Relaxed structures from a DFT study of one Pd atom on free-standing monolayer 1T-HfS2 with one S vacancy in the upper face

They can include metastable forms and reference structures, such as a clean host or a free molecule. Learned potentials proposed many of the starting structures, and made any amorphous part.

A slab (Hf16PdS31), relaxed in r2SCAN+rVV10:
48
Lattice="14.5334 0 0 -7.2667 12.5863 0 0 0 17" pbc="T T F"
S -0.002 2.14 6.98
S -5.417 11.518 6.98
S 5.412 11.518 6.98
S 3.682 2.128 7.082
S 10.847 2.128 7.082
S -1.841 5.247 7.102
S 1.836 5.247 7.102
S 7.265 8.333 7.082
S -3.645 8.372 7.102
S -0.002 8.392 7.107
S 3.64 8.372 7.102
S -1.806 11.557 7.102
S 1.802 11.557 7.102
S 7.265 2.111 7.154
S 5.458 5.24 7.154
S 9.071 5.239 7.154
Hf 1.802 1.043 8.374
Hf 12.727 1.043 8.375
Hf 7.265 10.504 8.375
Hf -0.002 4.196 8.505
Hf -1.821 7.342 8.54
Hf 1.817 7.342 8.54
Hf -3.636 10.49 8.505
Hf -0.002 10.492 8.54
Hf 3.632 10.49 8.505
Hf 5.443 1.05 8.564
Hf 9.086 1.051 8.564
Hf 3.629 4.192 8.564
Hf 7.265 4.197 8.615
Hf 10.9 4.192 8.564
Hf 5.451 7.347 8.564
Hf 9.078 7.347 8.564
S 3.559 0.002 9.928
S 10.97 0.003 9.928
S 1.779 3.084 9.928
S 12.75 3.085 9.928
S 5.485 9.503 9.928
S 9.044 9.503 9.928
Pd -0.002 0.002 10.02
S 5.431 3.138 10.02
S 9.098 3.138 10.02
S -3.624 6.301 9.997
S -0.002 6.278 9.961
S 3.62 6.301 9.997
S 7.265 6.314 10.02
S -1.833 9.449 9.961
S 1.829 9.449 9.962
S -0.002 12.575 9.997

A slab (Hf16PdS31), relaxed in r2SCAN+rVV10:
48
Lattice="14.5334 0 0 -7.2667 12.5863 0 0 0 17" pbc="T T F"
Pd -1.843 3.241 6.614
S 10.653 2.081 7.15
S 3.796 2.183 7.238
S 7.268 8.221 7.236
S -1.811 5.456 7.319
S 0.039 1.956 7.35
S 7.246 2.106 7.427
S 5.468 5.236 7.405
S 9.05 5.247 7.368
S 1.841 5.276 7.352
S -3.628 8.41 7.442
S -0.006 8.424 7.426
S 3.629 8.389 7.406
S -1.814 11.545 7.446
S 1.793 11.527 7.43
S 5.511 11.547 7.419
S -5.505 11.56 7.455
Hf 12.432 1.181 8.513
Hf 2.105 1.21 8.556
Hf 7.27 10.164 8.571
Hf -0.017 4.191 8.697
Hf 10.89 4.231 8.73
Hf 1.806 7.345 8.831
Hf 3.619 10.475 8.84
Hf 5.528 1.05 8.9
Hf 9.012 1.053 8.891
Hf 7.267 4.194 8.886
Hf 3.656 4.272 8.853
Hf 5.411 7.279 8.861
Hf 9.132 7.272 8.865
Hf -1.81 7.362 8.908
Hf -3.635 10.486 8.871
Hf 0.003 10.494 8.867
S 1.781 3.083 10.145
S 12.723 3.075 10.125
S 3.546 0.065 10.221
S 10.974 0.053 10.187
S 0.007 6.226 10.25
S 5.518 9.472 10.202
S 9.002 9.459 10.22
S 5.439 3.168 10.302
S 9.125 3.175 10.256
S 10.901 6.24 10.318
S 3.619 6.296 10.344
S 7.268 6.294 10.29
S 1.84 9.441 10.299
S -1.836 9.463 10.327
S 7.27 0.011 10.386

A slab (Hf16PdS31), relaxed in r2SCAN+rVV10:
48
Lattice="14.5334 0 0 -7.2667 12.5863 0 0 0 17" pbc="T T F"
Pd 14.532 0 6.862
S 3.801 2.197 6.955
S 10.727 2.198 6.952
S -0.001 2.314 6.984
S 7.265 8.195 6.954
S -5.265 11.43 6.985
S 5.261 11.431 6.984
S 7.264 2.12 7.189
S 5.466 5.235 7.19
S 9.063 5.235 7.189
S -1.835 5.291 7.203
S 1.831 5.292 7.204
S -3.604 8.355 7.204
S -0.002 8.392 7.222
S 3.6 8.355 7.204
S -1.771 11.531 7.205
S 1.766 11.53 7.204
Hf 2.071 1.198 8.219
Hf 12.457 1.198 8.217
Hf 7.265 10.194 8.219
Hf 5.512 1.036 8.629
Hf 9.016 1.037 8.627
Hf -0.002 4.213 8.603
Hf 3.652 4.26 8.628
Hf 10.878 4.259 8.627
Hf 5.404 7.294 8.628
Hf 9.125 7.294 8.628
Hf -3.622 10.482 8.604
Hf 3.618 10.482 8.603
Hf 7.265 4.196 8.692
Hf -1.811 7.348 8.672
Hf 1.806 7.35 8.672
Hf -0.002 10.481 8.673
S 3.514 0.07 9.918
S 11.014 0.071 9.916
S 1.815 3.012 9.917
S 12.713 3.012 9.916
S 5.565 9.508 9.918
S 8.963 9.507 9.917
S 7.265 0.025 10.138
S 5.43 3.138 10.063
S 9.099 3.137 10.062
S -0.002 6.25 10.1
S 3.652 6.283 10.138
S 7.265 6.315 10.062
S 10.877 6.282 10.137
S -1.857 9.463 10.101
S 1.853 9.464 10.1
